Relaxed surfaces of PdTi9O20 (I-4)

Miller indices refer to the conventional cell with roughly a = 8.5 Å, c = 9.6 Å. A slab's termination, or an adsorbate's site, needn't be the most stable one. Unless it was free, the lattice is the bulk crystal's, which may come from another functional.

A (121) slab with NH3 added as an adsorbate (3 H, 1 N, 60 O, 3 Pd and 27 Ti atoms), relaxed in r2SCAN+U with the first 30 atoms held:
94
Lattice="7.6803 0 0 -1.2199 12.7301 0 0 0 24.1785" pbc="T T F"
O 1.013 1.674 6.106
O 3.886 4.268 6.088
O 6.69 6.797 6.096
O 1.846 9.32 6.092
O 4.676 11.86 6.101
O 1.015 4.577 6.701
O 3.827 7.104 6.701
O 6.662 9.654 6.67
O 5.911 2.064 6.802
O 1.781 12.163 6.799
Pd 4.694 0.479 6.867
Ti -0.017 2.921 6.896
Ti 2.772 5.456 6.882
Ti 5.575 8.024 6.892
Ti 0.737 10.497 6.891
O 3.444 1.87 7.49
O 6.323 4.386 7.494
Ti -0.208 5.958 7.528
O 1.466 6.903 7.502
O 4.29 9.418 7.504
Ti 5.425 11.015 7.517
O -0.55 11.987 7.504
Ti 1.766 0.777 7.578
Ti 4.684 3.43 7.557
Ti 2.629 8.452 7.559
O 0.582 2.244 8.443
O 3.375 4.77 8.424
O 6.195 7.361 8.418
O 1.354 9.838 8.432
O 4.234 12.339 8.389
O 4.873 3.12 9.543
O 2.036 0.573 9.556
O 0.047 5.655 9.563
O 2.856 8.204 9.562
O 5.655 10.783 9.567
Ti 0.823 1.956 10.396
Ti 3.676 4.418 10.403
Pd 6.507 7.006 10.367
Ti 1.696 9.515 10.413
Ti 4.485 12.082 10.436
O 6.84 0.925 10.451
O 2.005 3.47 10.491
O 4.816 5.971 10.453
O 0.026 8.578 10.482
O 2.797 11.106 10.486
O 4.425 0.753 11.006
O 7.272 3.303 11.045
O 2.443 5.841 11.048
O 5.258 8.394 11.04
O 0.394 10.93 11.019
Ti 5.588 2.31 11.07
Ti 3.576 7.383 11.1
Ti 6.413 9.978 11.081
Ti 1.526 12.506 11.052
Ti 0.733 4.901 11.17
O 1.53 1.094 11.92
O 4.443 3.633 11.946
O -0.421 6.185 12.012
O 2.425 8.724 11.97
O 5.19 11.264 11.96
O 5.903 1.92 13.013
O 3.916 7.066 13.045
O 6.709 9.609 13.049
O 1.075 4.533 13.103
O 1.861 12.148 13.057
Pd 1.852 0.779 13.911
O 3.077 2.351 13.974
Ti 4.746 3.312 13.964
Ti 2.682 8.414 14.028
Ti 5.481 10.903 14.041
O 5.885 4.867 14.05
Ti -0.112 5.835 14.061
O 1.022 7.43 14.079
O 3.79 9.991 14.072
O -1.046 12.439 14.058
Ti 6.548 1.194 14.514
Ti 4.574 6.343 14.53
Ti -0.306 8.872 14.539
Ti 2.458 11.479 14.613
O 0.619 2.111 14.71
Ti 1.783 3.764 14.675
O 3.502 4.688 14.722
O 6.306 7.227 14.764
O 1.42 9.8 14.778
O 4.254 12.321 14.78
O 5.54 2.427 15.403
O 3.494 7.519 15.424
O 6.266 10.009 15.441
O 0.648 4.968 15.487
O 1.449 12.69 15.552
H 2.508 1.931 16.592
N 2.336 2.93 16.709
H 3.172 3.338 17.113
H 1.577 3.052 17.368

A (121) slab with NH3 added as an adsorbate (3 H, 1 N, 60 O, 3 Pd and 27 Ti atoms), relaxed in r2SCAN+U with the first 30 atoms held:
94
Lattice="7.6803 0 0 -1.2199 12.7301 0 0 0 24.1785" pbc="T T F"
O 2.541 0.02 6.088
O 5.466 2.567 6.229
O 0.537 5.075 6.226
O 3.357 7.66 6.231
O 6.14 10.144 6.218
O 6.203 7.323 6.844
O 1.334 9.889 6.838
O 4.171 12.424 6.842
O 0.568 2.224 6.856
O 3.382 4.782 6.864
Ti 6.471 1.308 7.039
Ti 1.65 3.901 7.042
Ti 4.435 6.447 7.028
Ti -0.407 8.994 7.032
Ti 2.375 11.575 6.963
O 2.992 2.453 7.593
O 5.757 4.988 7.614
O 0.9 7.543 7.611
O 3.694 10.096 7.624
O -1.146 12.56 7.615
Pd 1.762 0.891 7.724
Ti 4.643 3.422 7.686
Ti -0.268 5.993 7.653
Ti 2.565 8.541 7.69
Ti 5.377 11.03 7.674
O 1.779 12.238 8.538
O 5.849 2.011 8.576
O 1.006 4.596 8.57
O 3.826 7.123 8.564
O 6.651 9.681 8.565
O -0.482 6.234 9.641
O 1.484 1.196 9.709
O 4.351 3.678 9.673
O 2.37 8.794 9.683
O 5.128 11.326 9.723
Ti 5.528 2.339 10.526
Ti 0.678 4.953 10.514
Ti 3.525 7.443 10.531
Ti 6.342 10.065 10.547
O 4.359 0.82 10.638
O 7.207 3.364 10.588
O 2.38 5.908 10.597
O 5.201 8.454 10.577
O 0.338 10.996 10.605
Ti 1.477 12.565 10.558
O -0.028 8.636 11.142
O 6.772 0.984 11.185
Ti 0.759 2.005 11.202
O 1.939 3.54 11.166
Ti 3.629 4.474 11.192
O 4.763 6.033 11.164
Ti 1.63 9.568 11.22
O 2.731 11.177 11.17
Pd 6.451 7.074 11.256
Ti 4.422 12.13 11.318
O 1.943 0.622 12.075
O 4.824 3.204 12.076
O -0.016 5.728 12.103
O 2.796 8.277 12.09
O 5.606 10.829 12.107
O 0.496 2.318 13.164
O 3.316 4.856 13.167
O 6.122 7.458 13.168
O 1.268 9.91 13.177
O 4.126 12.464 13.281
Ti 1.672 0.892 14.052
O 3.368 1.958 14.082
Ti 4.581 3.52 14.063
Ti 2.501 8.585 14.14
O 6.23 4.487 14.155
Ti -0.31 6.063 14.151
O 1.365 7.012 14.174
O 4.155 9.567 14.196
Ti 5.247 11.206 14.229
O -0.684 12.123 14.178
Ti -0.099 3.028 14.684
Ti 2.695 5.559 14.678
Ti 5.473 8.154 14.671
Ti 0.597 10.607 14.671
Pd 4.573 0.605 14.907
O 5.82 2.187 14.887
O 0.929 4.68 14.907
O 3.742 7.207 14.895
O 6.548 9.765 14.933
O 1.652 12.274 14.865
O 0.971 1.83 15.545
O 3.756 4.339 15.542
O 6.557 6.931 15.535
O 1.693 9.456 15.559
O 4.563 11.98 15.695
H 2.881 1.291 16.701
N 3.901 1.339 16.695
H 4.177 2.317 16.771
H 4.303 0.781 17.441

A (121) slab (60 O, 3 Pd and 27 Ti atoms), relaxed in r2SCAN+U with the first 30 atoms held:
90
Lattice="7.6803 0 0 -1.2199 12.7301 0 0 0 24.1785" pbc="T T F"
O 2.541 0.02 6.088
O 5.466 2.567 6.229
O 0.537 5.075 6.226
O 3.357 7.66 6.231
O 6.14 10.144 6.218
O 6.203 7.323 6.844
O 1.334 9.889 6.838
O 4.171 12.424 6.842
O 0.568 2.224 6.856
O 3.382 4.782 6.864
Ti 6.471 1.308 7.039
Ti 1.65 3.901 7.042
Ti 4.435 6.447 7.028
Ti -0.407 8.994 7.032
Ti 2.375 11.575 6.963
O 2.992 2.453 7.593
O 5.757 4.988 7.614
O 0.9 7.543 7.611
O 3.694 10.096 7.624
O -1.146 12.56 7.615
Pd 1.762 0.891 7.724
Ti 4.643 3.422 7.686
Ti -0.268 5.993 7.653
Ti 2.565 8.541 7.69
Ti 5.377 11.03 7.674
O 1.779 12.238 8.538
O 5.849 2.011 8.576
O 1.006 4.596 8.57
O 3.826 7.123 8.564
O 6.651 9.681 8.565
O -0.482 6.237 9.643
O 1.485 1.19 9.716
O 4.356 3.681 9.681
O 2.363 8.79 9.682
O 5.13 11.327 9.697
Ti 5.53 2.357 10.537
Ti 0.677 4.955 10.515
Ti 3.522 7.433 10.529
O 4.364 0.817 10.627
O 7.204 3.366 10.599
O 2.379 5.908 10.601
O 5.202 8.454 10.581
Ti 6.363 10.041 10.555
O 0.335 10.997 10.614
Ti 1.465 12.576 10.572
O 6.776 0.983 11.176
Ti 0.763 2.003 11.218
O 1.939 3.538 11.16
Ti 3.628 4.464 11.212
O 4.762 6.029 11.166
O -0.032 8.642 11.156
Ti 1.649 9.573 11.225
O 2.736 11.175 11.154
Ti 4.428 12.131 11.218
Pd 6.448 7.07 11.263
O 1.962 0.634 12.089
O 4.806 3.187 12.089
O -0.018 5.724 12.102
O 2.801 8.278 12.084
O 5.589 10.852 12.088
O 0.498 2.321 13.166
O 3.305 4.857 13.174
O 6.117 7.447 13.176
O 1.285 9.918 13.178
O 4.165 12.419 13.271
Ti 1.652 0.904 14.115
Ti 4.568 3.55 14.12
Ti 2.514 8.585 14.144
O 3.34 1.98 14.165
O 6.215 4.503 14.164
Ti -0.307 6.067 14.158
O 1.36 7.028 14.161
O 4.177 9.551 14.179
Ti 5.297 11.157 14.229
O -0.669 12.105 14.181
Ti -0.127 3.033 14.676
Ti 2.674 5.572 14.68
Ti 5.475 8.137 14.688
Ti 0.628 10.613 14.68
Pd 4.586 0.592 14.765
O 5.807 2.171 14.827
O 1.678 12.271 14.83
O 0.922 4.683 14.892
O 3.741 7.21 14.899
O 6.567 9.749 14.933
O 0.899 1.814 15.541
O 3.763 4.395 15.547
O 6.57 6.927 15.545
O 1.72 9.454 15.559
O 4.551 11.993 15.619
